Relaxed structures: Pm-3m ScAl3(100) on Pa-3 MgSe2(100)

5 cells of ScAl3(100) on 2 of MgSe2(100), with [02-1] along [011]; the film is strained by −0.1% and −0.1% in the plane and +0.3% along its normal. The learned potential PET-MAD placed the film on the substrate, for up to three pairs of terminations. DFT then relaxed up to 6 Å on each side of the interface, with the rest of the substrate held and the rest of the film rigid, and the same atoms of each slab alone.

The interface (45 Al, 24 Mg, 15 Sc and 48 Se atoms), relaxed in r2SCAN+rVV10:
132
Lattice="6.4411 6.4411 0 -6.4411 6.4411 0 0 0 44.8" pbc="T T F"
Se -0.71 0.814 7.232
Se -2.513 4.031 7.228
Se 3.928 4.031 7.228
Se -0.71 7.255 7.232
Mg -0.119 3.251 8.159
Mg -3.104 6.468 8.159
Mg 3.337 6.468 8.159
Mg -0.119 9.692 8.159
Se 2.534 2.607 8.55
Se 2.534 9.049 8.55
Se -5.755 5.831 8.552
Se 0.686 5.831 8.552
Se -0.709 2.509 10.583
Se -2.512 5.727 10.584
Se 3.929 5.727 10.584
Se -0.709 8.95 10.583
Mg 3.185 3.2 11.175
Mg -6.407 6.424 11.179
Mg 0.034 6.424 11.179
Mg 3.185 9.642 11.175
Se 0.686 3.907 11.903
Se -3.907 7.127 11.903
Se 2.534 7.127 11.903
Se 0.686 10.348 11.903
Se -0.686 0.686 13.752
Se -2.534 3.907 13.752
Se 3.907 3.907 13.752
Se -0.686 7.127 13.752
Mg 0 3.22 14.438
Mg -3.22 6.441 14.438
Mg 3.22 6.441 14.438
Mg 0 9.662 14.438
Se 2.534 2.534 15.124
Se -5.755 5.755 15.124
Se 0.686 5.755 15.124
Se 2.534 8.976 15.124
Se -0.686 2.534 16.972
Se -2.534 5.755 16.972
Se 3.907 5.755 16.972
Se -0.686 8.976 16.972
Mg 0 0 17.658
Mg -3.22 3.22 17.658
Mg 3.22 3.22 17.658
Mg 0 6.441 17.658
Se 0.686 3.907 18.345
Se -3.907 7.127 18.345
Se 2.534 7.127 18.345
Se 0.686 10.348 18.345
Se -0.726 0.728 20.157
Se -2.496 3.934 20.153
Se 3.939 3.956 20.16
Se -0.696 7.172 20.163
Mg -3.188 6.445 20.937
Mg -0.015 3.218 20.972
Mg 3.258 6.447 21.001
Mg -0.027 9.686 20.976
Se 2.538 2.564 21.488
Se -5.744 5.795 21.477
Se 0.703 5.777 21.497
Se 2.524 9 21.481
Mg -2.628 3.582 23.435
Mg -0.585 6.847 23.436
Mg 5.928 6.727 23.536
Mg -2.673 10.005 23.501
Se -0.293 2.774 23.647
Se -2.926 6.053 23.559
Se 3.529 6.037 23.707
Se -0.287 9.307 23.663
Se 0.399 5.804 25.619
Se 2.675 9.127 25.647
Se 2.415 2.761 25.69
Se -5.542 5.786 25.659
Sc 0.306 3.591 27.142
Sc -3.504 4.847 27.232
Sc 1.653 7.37 27.31
Al 2.932 4.741 27.422
Sc 5.397 6.103 27.356
Al -4.801 7.435 27.404
Sc -2.086 8.717 27.356
Al 0.374 10.042 27.368
Al -2.224 2.275 27.529
Al -0.953 6.126 27.606
Al -0.208 1.628 29.344
Al 2.285 2.915 29.396
Al -1.579 4.176 29.36
Al 1.007 5.428 29.399
Al -5.441 5.46 29.391
Al -2.957 6.778 29.357
Al 3.547 6.778 29.409
Al -0.235 8.066 29.408
Al 2.283 9.376 29.401
Al -1.576 10.627 29.417
Al -2.238 2.267 31.447
Al -0.913 6.111 31.439
Sc 5.502 6.139 31.429
Al -4.801 7.414 31.433
Sc -2.207 8.678 31.436
Sc 0.345 3.538 31.464
Sc -3.497 4.846 31.457
Al 2.933 4.807 31.461
Sc 1.648 7.406 31.466
Al 0.368 10.008 31.469
Al -0.287 1.613 33.501
Al 2.292 2.901 33.5
Al -1.573 4.189 33.5
Al -5.437 5.477 33.5
Al 1.001 5.478 33.501
Al -2.864 6.766 33.501
Al 3.58 6.765 33.5
Al -0.284 8.053 33.5
Al 2.289 9.343 33.501
Al -1.575 10.631 33.501
Sc 0.356 3.545 35.531
Sc -3.508 4.833 35.531
Sc 5.509 6.121 35.531
Sc 1.645 7.409 35.531
Sc -2.22 8.698 35.531
Al -2.219 2.258 35.591
Al 2.934 4.834 35.591
Al -0.93 6.122 35.591
Al -4.795 7.411 35.591
Al 0.358 9.987 35.591
Al -0.287 1.613 37.633
Al 2.288 2.903 37.634
Al -1.577 4.191 37.634
Al -5.441 5.48 37.634
Al 1.002 5.477 37.633
Al -2.863 6.765 37.633
Al 3.576 6.768 37.634
Al -0.288 8.056 37.634
Al 2.29 9.342 37.633
Al -1.575 10.63 37.633

The strained slab of Pm-3m ScAl3(100) alone (45 Al and 15 Sc atoms), relaxed in r2SCAN+rVV10:
60
Lattice="6.4411 6.4411 0 -6.4411 6.4411 0 0 0 24" pbc="T T F"
Sc 0.368 3.542 6.828
Sc -3.496 4.83 6.828
Sc 5.521 6.119 6.828
Sc 1.657 7.407 6.828
Sc -2.208 8.695 6.828
Al -2.208 2.254 6.936
Al 2.945 4.83 6.936
Al -0.92 6.119 6.936
Al -4.785 7.407 6.936
Al 0.368 9.983 6.936
Al -0.276 1.61 8.883
Al 2.301 2.898 8.883
Al -1.564 4.186 8.883
Al -5.429 5.474 8.883
Al 1.012 5.474 8.883
Al -2.852 6.763 8.883
Al 3.589 6.763 8.883
Al -0.276 8.051 8.883
Al 2.301 9.339 8.883
Al -1.564 10.627 8.883
Al -2.208 2.254 10.966
Sc 0.369 3.542 10.959
Sc -3.496 4.83 10.959
Al 2.945 4.83 10.966
Al -0.92 6.119 10.966
Sc 5.521 6.119 10.959
Al -4.785 7.407 10.966
Sc 1.657 7.407 10.959
Sc -2.208 8.695 10.959
Al 0.368 9.983 10.966
Al -0.277 1.61 13.009
Al 2.302 2.897 13.008
Al -1.563 4.186 13.008
Al -5.427 5.474 13.008
Al 1.011 5.475 13.009
Al -2.853 6.763 13.009
Al 3.59 6.762 13.008
Al -0.274 8.05 13.008
Al 2.299 9.34 13.009
Al -1.565 10.628 13.009
Sc 0.367 3.542 15.038
Sc -3.498 4.83 15.038
Sc 5.519 6.118 15.038
Sc 1.655 7.406 15.038
Sc -2.21 8.694 15.038
Al -2.208 2.255 15.098
Al 2.944 4.831 15.098
Al -0.92 6.119 15.098
Al -4.785 7.408 15.098
Al 0.368 9.984 15.098
Al -0.277 1.609 17.14
Al 2.298 2.9 17.142
Al -1.566 4.188 17.142
Al -5.431 5.477 17.142
Al 1.012 5.474 17.14
Al -2.853 6.762 17.14
Al 3.587 6.765 17.142
Al -0.278 8.053 17.142
Al 2.3 9.339 17.14
Al -1.565 10.627 17.14

The interface (45 Al, 24 Mg, 15 Sc and 48 Se atoms), relaxed in r2SCAN+rVV10:
132
Lattice="6.4411 6.4411 0 -6.4411 6.4411 0 0 0 44.8" pbc="T T F"
Se -0.71 0.814 7.071
Se -2.513 4.031 7.066
Se 3.928 4.031 7.066
Se -0.71 7.255 7.071
Mg -0.119 3.251 7.997
Mg -3.104 6.468 7.997
Mg 3.337 6.468 7.997
Mg -0.119 9.692 7.997
Se 2.534 2.607 8.388
Se -5.755 5.831 8.39
Se 0.686 5.831 8.39
Se 2.534 9.049 8.388
Se -0.709 2.509 10.421
Se -2.512 5.727 10.423
Se 3.929 5.727 10.423
Se -0.709 8.95 10.421
Mg 3.185 3.2 11.014
Mg -6.407 6.424 11.017
Mg 0.034 6.424 11.017
Mg 3.185 9.642 11.014
Se 0.686 3.907 11.742
Se -3.907 7.127 11.742
Se 2.534 7.127 11.742
Se 0.686 10.348 11.742
Se -0.686 0.686 13.59
Se -2.534 3.907 13.59
Se 3.907 3.907 13.59
Se -0.686 7.127 13.59
Mg 0 3.22 14.276
Mg -3.22 6.441 14.276
Mg 3.22 6.441 14.276
Mg 0 9.662 14.276
Se 2.534 2.534 14.962
Se -5.755 5.755 14.962
Se 0.686 5.755 14.962
Se 2.534 8.976 14.962
Se -0.686 2.534 16.81
Se -2.534 5.755 16.81
Se 3.907 5.755 16.81
Se -0.686 8.976 16.81
Mg 0 0 17.497
Mg -3.22 3.22 17.497
Mg 3.22 3.22 17.497
Mg 0 6.441 17.497
Se 0.686 3.907 18.183
Se -3.907 7.127 18.183
Se 2.534 7.127 18.183
Se 0.686 10.348 18.183
Se -0.72 0.721 20.011
Se -2.514 3.97 19.981
Se -0.735 7.176 19.995
Se -2.496 10.384 20.015
Mg -0.028 3.268 20.765
Mg 3.214 6.437 20.798
Mg -0.004 9.644 20.796
Mg -3.194 6.466 20.855
Se 0.661 5.816 21.349
Se 2.541 9.017 21.318
Se 2.554 2.587 21.39
Se -5.755 5.778 21.358
Mg 5.769 6.949 23.169
Mg -2.48 10.041 23.329
Se -0.365 2.962 23.361
Mg -2.789 3.582 23.395
Se -3.009 6.063 23.549
Se 3.471 6.052 23.452
Mg -0.561 6.671 23.473
Se -0.138 9.175 23.488
Se -3.395 9.116 25.619
Se 0.616 5.346 25.74
Se 2.464 8.923 25.817
Se -0.261 0.704 25.913
Al 2.817 4.26 27.399
Al -1.144 5.481 27.44
Al 1.539 6.829 27.446
Al -2.318 7.957 27.427
Al 0.261 2.835 27.549
Al -3.579 4.311 27.485
Al 4.151 8.057 27.489
Al 0.288 9.386 27.47
Al -0.997 11.86 27.533
Al -4.857 6.743 27.572
Al 0.868 4.861 29.463
Sc 3.45 6.108 29.517
Sc -0.402 7.431 29.532
Al 2.194 8.725 29.511
Al -1.717 9.965 29.507
Al -0.389 0.917 29.553
Sc 2.17 2.266 29.604
Sc -1.677 3.544 29.577
Al -2.97 6.13 29.624
Sc 0.914 11.252 29.642
Al 0.247 2.916 31.597
Al -3.615 4.171 31.621
Al 2.825 4.202 31.589
Al -1.026 5.481 31.603
Al 5.387 5.479 31.603
Al -4.913 6.764 31.621
Al 1.534 6.766 31.572
Al 4.114 8.041 31.589
Al -2.318 8.067 31.604
Al 0.249 9.329 31.601
Sc 2.178 2.256 33.649
Sc -1.687 3.544 33.649
Sc 3.466 6.121 33.649
Sc -0.399 7.409 33.649
Sc 0.89 11.274 33.649
Al -0.397 0.969 33.655
Al 0.891 4.833 33.655
Al -2.974 6.121 33.655
Al 2.179 8.698 33.655
Al -1.685 9.986 33.655
Al 0.248 2.905 35.723
Al -3.617 4.193 35.723
Al 2.822 4.191 35.723
Al -1.042 5.479 35.723
Al 5.401 5.481 35.723
Al -4.907 6.767 35.723
Al 1.536 6.769 35.723
Al -2.328 8.057 35.723
Al 4.111 8.056 35.723
Al 0.246 9.344 35.723
Sc 2.176 2.257 37.732
Sc -1.688 3.546 37.732
Sc 3.465 6.122 37.732
Sc -0.4 7.41 37.732
Sc 0.888 11.275 37.732
Al -0.398 0.972 37.757
Al 0.891 4.836 37.757
Al -2.974 6.124 37.757
Al 2.179 8.701 37.757
Al -1.686 9.989 37.757

The strained slab of Pm-3m ScAl3(100) alone (45 Al and 15 Sc atoms), relaxed in r2SCAN+rVV10:
60
Lattice="6.4411 6.4411 0 -6.4411 6.4411 0 0 0 24" pbc="T T F"
Al 0.249 2.929 6.837
Al -3.616 4.217 6.837
Al 2.825 4.217 6.837
Al -1.039 5.505 6.837
Al 5.402 5.506 6.837
Al -4.904 6.793 6.837
Al 1.537 6.794 6.837
Al -2.328 8.082 6.837
Al 4.114 8.082 6.837
Al 0.249 9.37 6.837
Al -0.396 0.996 8.897
Al 0.893 4.861 8.897
Al -2.972 6.149 8.897
Al 2.181 8.726 8.897
Al -1.684 10.014 8.897
Sc 2.181 2.285 8.973
Sc -1.684 3.573 8.973
Sc 3.469 6.149 8.973
Sc -0.395 7.438 8.973
Sc 0.893 11.302 8.973
Al 0.249 2.929 10.991
Al -3.616 4.217 10.991
Al 2.826 4.217 10.991
Al -1.039 5.505 10.991
Al 5.402 5.505 10.991
Al -4.904 6.793 10.991
Al 1.537 6.794 10.991
Al -2.328 8.082 10.991
Al 4.114 8.081 10.991
Al 0.249 9.37 10.991
Al -0.394 0.997 13.039
Sc 2.181 2.284 13.033
Sc -1.684 3.573 13.033
Al 0.894 4.862 13.039
Al -2.97 6.15 13.039
Sc 3.469 6.149 13.033
Sc -0.395 7.437 13.033
Al 2.183 8.726 13.039
Al -1.682 10.014 13.039
Sc 0.893 11.302 13.033
Al 0.251 2.933 15.107
Al -3.613 4.221 15.107
Al 2.826 4.219 15.108
Al -1.039 5.508 15.108
Al 5.404 5.509 15.107
Al -4.904 6.796 15.108
Al 1.54 6.798 15.107
Al -2.325 8.086 15.107
Al 4.114 8.084 15.108
Al 0.249 9.372 15.108
Al -0.394 1 17.141
Sc 2.18 2.286 17.116
Sc -1.685 3.574 17.116
Al 0.894 4.864 17.141
Al -2.971 6.153 17.141
Sc 3.468 6.15 17.116
Sc -0.397 7.438 17.116
Al 2.182 8.729 17.141
Al -1.682 10.017 17.141
Sc 0.892 11.303 17.116
